Relaxed surfaces of Ag2HgSnSe4 (I-4)

Miller indices refer to the conventional cell with roughly a = 6.2 Å, c = 11.7 Å. A slab's termination, or an adsorbate's site, needn't be the most stable one. Unless it was free, the lattice is the bulk crystal's, which may come from another functional.

A (101) slab (6 Ag, 3 Hg, 12 Se and 3 Sn atoms), relaxed in r2SCAN+rVV10 with the first 10 atoms held:
24
Lattice="6.1 0 0 -3.05 6.6933 0 0 0 29.98" pbc="T T F"
Se 1.469 5.911 11.92
Ag 3.05 3.914 12.63
Se 1.508 1.898 13.375
Ag 0 6.565 13.987
Se -1.469 4.506 14.665
Sn 0 2.524 15.345
Se 4.592 0.56 15.989
Hg 3.05 5.176 16.702
Se 1.469 3.132 17.35
Ag 3.05 1.134 18.06
Se 1.059 4.651 7.645
Ag 2.958 6.124 8.258
Ag 2.76 3.301 8.972
Se 1.759 0.765 9.222
Sn 0.025 5.328 9.883
Se -1.426 3.341 10.607
Hg 0.081 1.161 11.305
Se -1.518 5.789 18.747
Ag 0.243 4.001 19.585
Se 4.826 1.838 19.88
Sn 3.129 6.506 20.769
Hg 2.753 2.375 21.397
Se 1.592 4.681 21.657
Se 1.619 0.418 22.627

A (101) slab (12 Ag, 6 Hg, 24 Se and 6 Sn atoms), relaxed in r2SCAN+rVV10 with the first 22 atoms held:
48
Lattice="6.1 0 0 0 13.3866 0 0 0 30.6896" pbc="T T F"
Se 1.469 5.911 11.92
Se 4.519 12.605 11.92
Ag 3.05 3.914 12.63
Ag 0 10.607 12.63
Se 1.508 1.898 13.375
Se 4.558 8.591 13.375
Ag 0 6.565 13.987
Ag 3.05 13.259 13.987
Se 4.631 4.506 14.665
Se 1.581 11.199 14.665
Sn 0 2.524 15.345
Sn 3.05 9.217 15.345
Se 4.592 0.56 15.989
Se 1.542 7.253 15.989
Hg 3.05 5.176 16.702
Hg 0 11.869 16.702
Se 1.469 3.132 17.35
Se 4.519 9.825 17.35
Ag 3.05 1.134 18.06
Ag 0 7.827 18.06
Se 4.558 5.812 18.804
Se 1.508 12.505 18.804
Se 1.239 4.493 7.728
Se 4.247 11.122 7.794
Ag 0.048 12.581 8.4
Se 4.703 7.195 9.052
Se 1.885 0.679 9.194
Ag 2.963 3.479 9.158
Ag 5.797 9.584 9.206
Sn 0.131 5.275 9.78
Sn 3.081 11.89 9.902
Se 4.817 3.34 10.802
Se 1.69 9.92 10.751
Hg 0.111 1.087 11.094
Hg 3.249 7.67 11.107
Ag 0.265 4.019 19.481
Ag 3.352 10.809 19.548
Se 4.769 1.866 19.931
Se 1.82 8.528 19.921
Sn 6.081 13.17 20.741
Sn 3.081 6.414 20.773
Hg 2.732 2.425 21.367
Hg 6.066 8.123 21.506
Se 4.996 11.03 21.587
Se 1.466 4.673 21.694
Ag 2.988 12.334 22.171
Se 1.303 0.661 22.764
Se 4.276 7.171 22.884

A (103) slab (8 Ag, 4 Hg, 16 Se and 4 Sn atoms), relaxed in r2SCAN+rVV10 with the first 12 atoms held:
32
Lattice="6.1 0 0 -3.05 10.9188 0 0 0 27.2784" pbc="T T F"
Ag 3.05 0.695 11.361
Se 1.469 2.781 11.738
Hg 3.05 4.877 12.193
Se 1.542 7.034 12.607
Sn 3.05 9.058 13.025
Se 4.631 0.197 13.421
Ag 0 2.321 13.857
Se 4.558 4.383 14.333
Ag 0 6.502 14.689
Se -1.581 8.588 15.067
Hg 0 10.684 15.521
Se 1.542 1.922 15.936
Se 1.165 3.54 7.538
Se 1.383 7.848 7.893
Ag 2.943 2.1 8.467
Ag 2.464 5.562 8.598
Se 4.859 0.862 9.408
Hg 3.049 8.821 9.362
Sn -0.086 3.11 9.682
Se -1.462 5.275 10.102
Ag 0.43 7.187 10.196
Se -1.334 9.299 11.124
Sn 3.085 3.894 16.35
Se 1.801 6.135 16.642
Ag 3.39 8.177 17.447
Se 1.546 10.134 17.652
Ag -0.056 1.533 18.088
Hg -0.207 5.564 18.091
Se 4.37 3.535 18.533
Sn -0.544 9.85 19.045
Se -1.34 7.527 19.568
Se 1.474 0.826 20.111

A (132) slab (12 Ag, 6 Hg, 24 Se and 6 Sn atoms), relaxed in r2SCAN+rVV10 with the first 20 atoms held:
48
Lattice="7.3555 0 0 2.7621 16.4235 0 0 0 27.2464" pbc="T T F"
Se 7.3 0.104 12.238
Se 6.193 4.116 12.201
Se 4.942 8.214 12.234
Se 3.864 12.344 12.313
Hg 3.678 3.398 12.706
Sn 2.529 7.504 12.706
Ag 8.737 11.61 12.706
Ag 7.588 15.716 12.706
Se 8.723 9.355 14.037
Se 3.631 1.159 14.149
Se 2.474 5.342 14.073
Se 7.472 13.453 14.07
Ag 1.148 0.425 14.541
Ag 7.355 4.531 14.541
Hg 6.207 8.637 14.541
Sn 5.059 12.743 14.541
Se 7.239 2.268 15.905
Se 5.003 10.581 15.908
Se 3.897 14.594 15.872
Se 6.161 6.398 15.984
Se 6.407 2.202 8.516
Ag 9.552 16.154 8.6
Se 2.697 13.736 8.785
Ag 4.432 1.026 9.623
Ag 2.041 5.121 10.208
Se 7.761 10.667 10.221
Se 6.486 15.084 10.229
Se 2.525 2.702 10.338
Sn 8.108 13.109 10.289
Se 1.495 7.507 10.371
Sn 7.387 2.265 10.864
Hg 4.042 14.654 11.03
Ag 6.729 6.475 11.379
Ag 5.576 10.668 11.461
Ag 2.306 10.252 16.329
Sn 4.835 1.436 16.436
Ag 3.741 5.372 16.453
Hg 8.881 13.854 16.903
Se 2.202 7.498 17.143
Ag 7.011 10.837 17.442
Se 7.353 15.768 17.73
Hg 1.267 3.321 17.869
Se 3.844 3.278 17.937
Sn 7.332 6.776 18.251
Se 9.16 11.735 18.324
Hg 4.088 8.202 18.557
Se 6.302 8.81 19.441
Se 7.371 4.738 19.647
